Relaxed structures: I4/mcm V5Si3(100) on Pnma SrCaGe(100)

1 cell of V5Si3(100) on 1 of SrCaGe(100), with [001] along [010]; the film is strained by +5.0% and −2.4% in the plane and −0.3% along its normal. The learned potential PET-MAD placed the film on the substrate, for up to three pairs of terminations. DFT then relaxed up to 6 Å on each side of the interface, with the rest of the substrate held and the rest of the film rigid, and the same atoms of each slab alone.

The interface (12 Ca, 12 Ge, 18 Si, 12 Sr and 30 V atoms), relaxed in r2SCAN+rVV10:
84
Lattice="4.9227 0 0 0 9.1155 0 0 0 51.2" pbc="T T F"
Sr 1.231 7.435 6.727
Ca 1.227 3.66 7.369
Ge 3.691 5.596 7.952
Ge 1.231 0.964 8.568
Ca 3.695 8.568 9.133
Sr 3.694 2.925 10.088
Sr 1.232 6.218 10.47
Ca 1.23 0.674 11.55
Ge 3.692 8.149 12.175
Ge 1.231 3.591 12.448
Ca 3.692 5.234 13.139
Sr 3.692 1.632 14.16
Sr 1.231 7.484 14.508
Ca 1.231 3.881 15.529
Ge 3.692 5.525 16.22
Ge 1.231 0.967 16.493
Ca 3.692 8.439 17.184
Sr 3.692 2.926 18.204
Sr 1.231 6.189 18.553
Ca 1.231 0.677 19.573
Ge 3.692 8.149 20.265
Ge 1.231 3.591 20.537
Ca 3.692 5.234 21.228
Sr 3.692 1.632 22.249
Sr 1.231 7.484 22.597
Ca 1.231 3.881 23.618
Ge 3.692 5.525 24.309
Ge 1.231 0.967 24.582
Ca 3.692 8.494 25.169
Sr 3.693 2.646 26.257
Sr 1.231 6.386 26.401
Ge 3.696 8.21 28.086
Ca 1.235 0.469 28.49
Ge 1.233 3.734 28.492
Ca 3.693 5.351 28.503
Sr 3.696 2.478 30.182
V 3.712 7.671 30.552
V 1.229 6.041 30.653
Si 3.696 5.365 31.48
Si 1.243 8.441 31.461
V 1.237 4.383 32.274
V 3.702 0.119 32.409
Si 0.021 2.234 32.947
Si 2.458 2.234 32.948
V 0.013 6.849 33.041
V 2.466 6.85 33.044
V 3.701 4.3 33.742
V 1.24 0.203 33.811
Si 1.239 5.309 34.557
Si 3.703 8.309 34.613
V 3.701 1.583 35.098
V 1.24 2.924 35.1
V 3.7 6.117 35.606
V 1.24 7.502 35.611
Si 3.699 3.754 36.15
Si 1.24 0.761 36.175
V 1.237 4.764 36.99
V 3.702 8.87 36.99
V 0.008 2.259 37.694
V 2.469 2.261 37.695
Si 0.009 6.817 37.695
Si 2.47 6.817 37.695
V 3.698 4.764 38.399
V 1.242 8.87 38.4
Si 3.699 0.767 39.21
Si 1.232 3.754 39.209
V 1.241 6.123 39.758
V 3.701 7.515 39.756
V 1.245 1.612 40.314
V 3.705 2.91 40.312
Si 3.706 5.318 40.789
Si 1.24 8.32 40.79
V 3.708 0.237 41.581
V 1.249 4.281 41.579
V 0.014 6.817 42.338
V 2.474 6.818 42.334
Si 0.014 2.261 42.481
Si 2.477 2.259 42.483
V 1.246 0.115 43.032
V 3.71 4.402 43.031
Si 1.249 5.172 43.906
Si 3.708 8.458 43.909
V 3.714 6.067 44.541
V 1.25 7.563 44.543

The strained slab of I4/mcm V5Si3(100) alone (18 Si and 30 V atoms), relaxed in r2SCAN+rVV10:
48
Lattice="4.9227 0 0 0 9.1155 0 0 0 26.88" pbc="T T F"
V 1.234 6.045 6.522
V 3.702 7.56 6.521
Si 3.698 5.201 7.224
Si 1.239 8.404 7.224
V 3.699 0.07 8.126
V 1.237 4.419 8.126
Si 0.006 2.244 8.568
Si 2.468 2.244 8.568
V 0.006 6.803 8.812
V 2.467 6.802 8.813
V 1.237 0.217 9.522
V 3.699 4.271 9.521
Si 1.236 5.304 10.355
Si 3.698 8.3 10.356
V 3.698 1.589 10.787
V 1.236 2.9 10.787
V 3.696 6.107 11.365
V 1.235 7.497 11.365
Si 1.236 0.756 11.904
Si 3.695 3.733 11.902
V 1.233 4.749 12.735
V 3.698 8.855 12.735
V 0.003 2.244 13.439
V 2.464 2.246 13.441
Si 0.005 6.802 13.44
Si 2.465 6.802 13.44
V 3.693 4.749 14.144
V 1.238 8.855 14.146
Si 3.694 0.752 14.956
Si 1.228 3.739 14.955
V 1.237 6.108 15.503
V 3.697 7.5 15.502
V 1.24 1.597 16.059
V 3.701 2.896 16.058
Si 3.701 5.303 16.534
Si 1.236 8.305 16.535
V 3.704 0.223 17.326
V 1.245 4.266 17.325
V 0.009 6.802 18.084
V 2.47 6.803 18.08
Si 0.01 2.246 18.227
Si 2.472 2.244 18.229
V 1.242 0.1 18.777
V 3.705 4.387 18.777
Si 1.245 5.157 19.651
Si 3.704 8.443 19.654
V 3.709 6.052 20.286
V 1.246 7.548 20.288

The interface (12 Ca, 12 Ge, 18 Si, 12 Sr and 30 V atoms), relaxed in r2SCAN+rVV10:
84
Lattice="4.9227 0 0 0 9.1155 0 0 0 50.4" pbc="T T F"
Sr 1.231 7.435 6.596
Ca 1.227 3.66 7.238
Ge 3.691 5.596 7.821
Ge 1.231 0.964 8.436
Ca 3.695 8.568 9.001
Sr 3.694 2.925 9.956
Sr 1.232 6.218 10.339
Ca 1.23 0.674 11.419
Ge 3.692 8.149 12.044
Ge 1.231 3.591 12.317
Ca 3.692 5.234 13.008
Sr 3.692 1.632 14.028
Sr 1.231 7.484 14.377
Ca 1.231 3.881 15.398
Ge 3.692 5.525 16.089
Ge 1.231 0.967 16.361
Ca 3.692 8.439 17.052
Sr 3.692 2.926 18.073
Sr 1.231 6.189 18.422
Ca 1.231 0.677 19.442
Ge 3.692 8.149 20.133
Ge 1.231 3.591 20.406
Ca 3.692 5.234 21.097
Sr 3.692 1.632 22.117
Sr 1.231 7.484 22.466
Ca 1.231 3.881 23.486
Ge 3.692 5.525 24.178
Ge 1.231 0.967 24.45
Ca 3.689 8.441 25.163
Sr 3.685 2.86 26.001
Sr 1.203 6.145 26.482
Ca 1.24 0.463 27.724
Ge 3.712 8.146 28.145
Ge 1.171 3.63 28.514
Ca 3.615 5.44 29.024
Sr 3.736 1.957 29.312
V 4.226 8.617 30.822
V 1.721 7.242 30.913
V 1.771 3.099 31.172
V 4.34 4.048 31.392
Si 1.762 0.53 31.561
Si 4.253 6.424 31.732
V 4.256 1.426 32.473
V 1.817 5.465 32.494
V 0.604 8.023 33.194
V 3.036 8.055 33.198
Si 3.035 3.438 33.333
Si 0.595 3.429 33.354
V 1.824 1.362 33.974
V 4.282 5.518 34.016
Si 4.298 0.392 34.757
Si 1.823 6.519 34.754
V 4.27 2.746 35.399
V 1.814 4.154 35.395
V 4.279 7.321 35.818
V 1.826 8.701 35.815
Si 1.822 1.949 36.377
Si 4.28 4.953 36.376
V 4.284 0.946 37.206
V 1.819 5.955 37.206
V 0.59 3.45 37.91
V 3.051 3.452 37.912
Si 0.591 8.008 37.911
Si 3.052 8.008 37.911
V 1.824 0.946 38.617
V 4.28 5.955 38.615
Si 4.28 1.962 39.409
Si 1.815 4.941 39.409
V 1.822 7.312 39.986
V 4.284 8.708 39.985
V 1.826 2.804 40.542
V 4.285 4.099 40.541
Si 1.821 0.399 41.021
Si 4.282 6.505 41.021
V 4.289 1.463 41.742
V 1.823 5.437 41.745
V 0.594 8.009 42.55
V 3.054 8.01 42.552
Si 0.596 3.449 42.713
Si 3.059 3.451 42.715
V 1.826 1.282 43.265
V 4.292 5.615 43.263
Si 4.287 0.519 43.963
Si 1.824 6.383 43.96

The strained slab of I4/mcm V5Si3(100) alone (18 Si and 30 V atoms), relaxed in r2SCAN+rVV10:
48
Lattice="4.9227 0 0 0 9.1155 0 0 0 26.88" pbc="T T F"
V 1.804 7.146 6.926
V 4.267 8.835 6.927
V 1.807 2.778 7.348
V 4.263 4.088 7.348
Si 1.805 0.391 7.564
Si 4.266 6.475 7.564
V 4.265 1.401 8.419
V 1.805 5.465 8.42
V 0.574 7.991 9.185
V 3.035 7.991 9.185
Si 0.574 3.433 9.302
Si 3.035 3.433 9.304
V 1.804 1.344 9.922
V 4.266 5.522 9.922
Si 4.266 0.377 10.715
Si 1.804 6.49 10.716
V 4.267 2.727 11.359
V 1.803 4.139 11.359
V 4.266 7.306 11.786
V 1.805 8.677 11.786
Si 1.805 1.931 12.333
Si 4.264 4.935 12.332
V 4.267 0.928 13.162
V 1.803 5.937 13.162
V 0.573 3.433 13.866
V 3.034 3.434 13.868
Si 0.575 7.99 13.867
Si 3.035 7.991 13.867
V 1.808 0.928 14.572
V 4.263 5.938 14.571
Si 4.264 1.944 15.365
Si 1.798 4.924 15.365
V 1.806 7.295 15.941
V 4.268 8.69 15.94
V 1.81 2.787 16.498
V 4.268 4.082 16.497
Si 1.805 0.381 16.977
Si 4.265 6.487 16.976
V 4.272 1.445 17.698
V 1.807 5.419 17.7
V 0.577 7.992 18.506
V 3.038 7.992 18.508
Si 0.579 3.432 18.668
Si 3.042 3.433 18.671
V 1.81 1.264 19.221
V 4.276 5.598 19.219
Si 4.271 0.502 19.919
Si 1.808 6.366 19.915

The interface (12 Ca, 12 Ge, 18 Si, 12 Sr and 30 V atoms), relaxed in r2SCAN+rVV10:
84
Lattice="4.9227 0 0 0 9.1155 0 0 0 50.4" pbc="T T F"
Sr 1.231 7.435 6.525
Ca 1.227 3.66 7.167
Ge 3.691 5.596 7.75
Ge 1.231 0.964 8.366
Ca 3.695 8.568 8.931
Sr 3.694 2.925 9.886
Sr 1.232 6.218 10.268
Ca 1.23 0.674 11.348
Ge 3.692 8.149 11.974
Ge 1.231 3.591 12.246
Ca 3.692 5.234 12.937
Sr 3.692 1.632 13.958
Sr 1.231 7.484 14.306
Ca 1.231 3.881 15.327
Ge 3.692 5.525 16.018
Ge 1.231 0.967 16.29
Ca 3.692 8.439 16.982
Sr 3.692 2.926 18.002
Sr 1.231 6.189 18.351
Ca 1.231 0.677 19.371
Ge 3.692 8.149 20.063
Ge 1.231 3.591 20.335
Ca 3.692 5.234 21.026
Sr 3.692 1.632 22.047
Sr 1.231 7.484 22.395
Ca 1.231 3.881 23.416
Ge 3.692 5.525 24.107
Ge 1.231 0.967 24.38
Ca 3.692 8.406 25.092
Sr 3.692 2.92 26.027
Sr 1.228 6.128 26.491
Ca 1.232 0.504 27.456
Ge 3.696 8.042 28.049
Ge 1.228 3.506 28.328
Ca 3.683 5.326 29.204
Sr 3.69 1.679 29.575
Si 1.213 4.327 30.802
Si 3.671 7.802 30.775
V 1.216 8.561 31.66
V 3.676 3.698 31.827
Si 0.005 1.599 32.303
Si 2.416 1.603 32.295
V 2.441 6.115 32.254
V 4.901 6.113 32.256
V 3.667 8.686 33.082
V 1.207 3.62 33.176
Si 3.669 4.705 33.939
Si 1.209 7.614 33.871
V 1.213 0.903 34.437
V 3.669 2.286 34.429
V 1.209 5.443 34.925
V 3.671 6.88 34.92
Si 3.673 0.105 35.482
Si 1.208 3.082 35.513
V 3.67 4.094 36.313
V 1.211 8.201 36.313
V 2.44 1.59 37.016
V 4.901 1.591 37.018
Si 2.441 6.147 37.018
Si 4.902 6.148 37.017
V 1.207 4.095 37.721
V 3.674 8.2 37.723
Si 1.212 0.089 38.552
Si 3.668 3.092 38.552
V 3.671 5.458 39.094
V 1.211 6.842 39.092
V 3.677 0.882 39.52
V 1.214 2.301 39.521
Si 1.211 4.657 40.172
Si 3.67 7.642 40.174
V 3.677 3.673 40.934
V 1.212 8.623 40.935
Si 2.445 1.591 41.556
Si 4.906 1.589 41.558
V 2.442 6.148 41.743
V 4.905 6.148 41.74
V 1.216 3.583 42.436
V 3.672 8.714 42.439
Si 3.676 4.57 43.296
Si 1.211 7.726 43.298
V 1.216 1.028 43.549
V 3.672 2.149 43.549
V 1.216 5.327 43.919
V 3.677 6.968 43.924

The strained slab of I4/mcm V5Si3(100) alone (18 Si and 30 V atoms), relaxed in r2SCAN+rVV10:
48
Lattice="4.9227 0 0 0 9.1155 0 0 0 26.88" pbc="T T F"
Si 1.21 4.533 6.943
Si 3.691 7.767 6.945
V 3.685 3.743 7.654
V 1.217 8.559 7.655
Si 2.449 1.593 8.218
Si 4.91 1.594 8.225
V 2.445 6.152 8.345
V 4.912 6.15 8.359
V 1.216 3.577 9.156
V 3.679 8.725 9.156
Si 3.673 4.648 9.892
Si 1.224 7.656 9.894
V 1.215 0.932 10.406
V 3.669 2.256 10.405
V 1.21 5.449 10.918
V 3.675 6.854 10.918
Si 3.669 0.102 11.506
Si 1.204 3.086 11.505
V 3.667 4.098 12.311
V 1.208 8.205 12.311
V 2.437 1.594 13.015
V 4.898 1.595 13.016
Si 2.438 6.151 13.016
Si 4.899 6.152 13.016
V 1.204 4.099 13.72
V 3.671 8.204 13.722
Si 3.665 3.096 14.55
Si 1.209 0.093 14.55
V 3.667 5.462 15.092
V 1.208 6.845 15.09
V 3.673 0.885 15.518
V 1.211 2.305 15.519
Si 1.208 4.661 16.171
Si 3.667 7.646 16.173
V 3.674 3.677 16.932
V 1.209 8.627 16.933
Si 2.442 1.595 17.555
Si 4.903 1.593 17.556
V 2.438 6.152 17.742
V 4.902 6.152 17.738
V 1.213 3.587 18.435
V 3.669 8.718 18.438
Si 3.673 4.574 19.294
Si 1.208 7.73 19.297
V 1.213 1.031 19.547
V 3.669 2.153 19.548
V 1.213 5.331 19.918
V 3.674 6.971 19.922
